Relaxed structures: In0.25Ga0.75Sb/AlAs0.5Sb0.5 on GaSb(001)

Each layer is strained to the substrate's lattice, and an alloy is one quasirandom cell.

A superlattice of the two layers (Al24As14Ga17In7Sb34), relaxed in r2SCAN:
96
Lattice="8.6394 0 0 0 8.6394 0 0 0 36.0701" pbc="T T T"
In 8.57 0.013 0.704
Ga 4.358 4.22 0.738
Ga 8.594 4.306 0.662
Ga 4.397 0.098 0.768
Sb 2.238 0.022 2.239
Sb 2.137 4.297 2.157
Sb 6.493 4.289 2.333
Sb 6.412 0.032 2.464
Ga 6.457 6.45 3.9
In 2.169 6.457 3.908
In 2.142 2.182 3.954
Ga 6.483 2.191 3.987
Sb 8.532 6.474 5.532
Sb 4.393 2.175 5.598
Sb 8.554 2.163 5.621
Sb 4.416 6.464 5.555
Ga 4.364 4.337 7.102
Ga 8.587 4.348 7.114
Ga 4.368 8.621 7.102
Ga 8.586 8.608 7.112
Sb 2.171 4.401 8.565
Sb 2.161 8.547 8.586
Sb 6.459 4.324 8.695
Sb 6.474 8.636 8.718
In 2.178 2.169 10.23
Ga 6.456 2.176 10.237
Ga 2.183 6.457 10.216
Ga 6.461 6.464 10.235
Sb 8.633 6.397 11.727
Sb 8.537 2.248 11.821
Sb 4.334 6.473 11.806
Sb 4.417 2.157 11.9
Ga 4.372 4.342 13.399
Ga 8.574 4.349 13.399
Ga 4.376 8.608 13.392
In 8.602 8.615 13.406
Sb 2.155 4.33 14.833
Sb 2.266 8.632 14.938
Sb 6.468 4.351 15.047
Sb 6.391 8.613 15.092
In 2.192 2.196 16.61
Ga 6.442 2.158 16.582
In 2.174 6.446 16.639
Ga 6.454 6.486 16.647
Sb 8.533 2.144 18.185
Sb 4.423 2.168 18.281
Sb 4.411 6.476 18.303
Sb 8.54 6.494 18.257
Al 8.503 4.29 19.739
Al 4.353 0.007 19.844
Al 8.601 0.03 19.8
Al 4.465 4.317 19.824
As 2.137 0.026 21.126
As 6.499 0.017 21.188
Sb 2.137 4.306 21.171
As 6.514 4.301 21.232
Al 6.498 2.14 22.55
Al 6.571 6.496 22.488
Al 2.054 6.612 22.545
Al 2.149 2.04 22.609
As 4.349 2.111 23.893
As 8.618 2.123 23.904
As 8.609 6.524 23.915
Sb 4.335 6.51 23.954
Al 8.635 4.314 25.181
Al 8.54 0.015 25.287
Al 4.322 4.175 25.293
Al 4.439 0.127 25.401
Sb 2.131 0.04 26.781
As 6.529 0.052 26.765
Sb 2.121 4.274 26.787
Sb 6.517 4.289 26.788
Al 6.495 6.619 28.153
Al 6.602 2.039 28.273
Al 2.158 6.484 28.272
Al 2.023 2.147 28.393
Sb 4.35 2.112 29.748
As 8.593 2.111 29.782
Sb 4.365 6.533 29.755
Sb 8.605 6.511 29.773
Al 8.52 4.197 31.15
Al 4.463 4.315 31.215
Al 8.631 0.107 31.277
Al 4.324 0.011 31.378
Sb 2.158 4.295 32.58
As 6.507 4.283 32.615
As 2.122 0.041 32.671
As 6.515 0.032 32.653
Al 6.586 6.467 33.892
Al 6.478 2.167 34
Al 2.046 6.562 34.001
Al 2.173 2.096 34.1
As 8.606 2.241 35.315
As 8.595 6.402 35.33
As 4.364 2.143 35.393
Sb 4.359 6.493 35.38
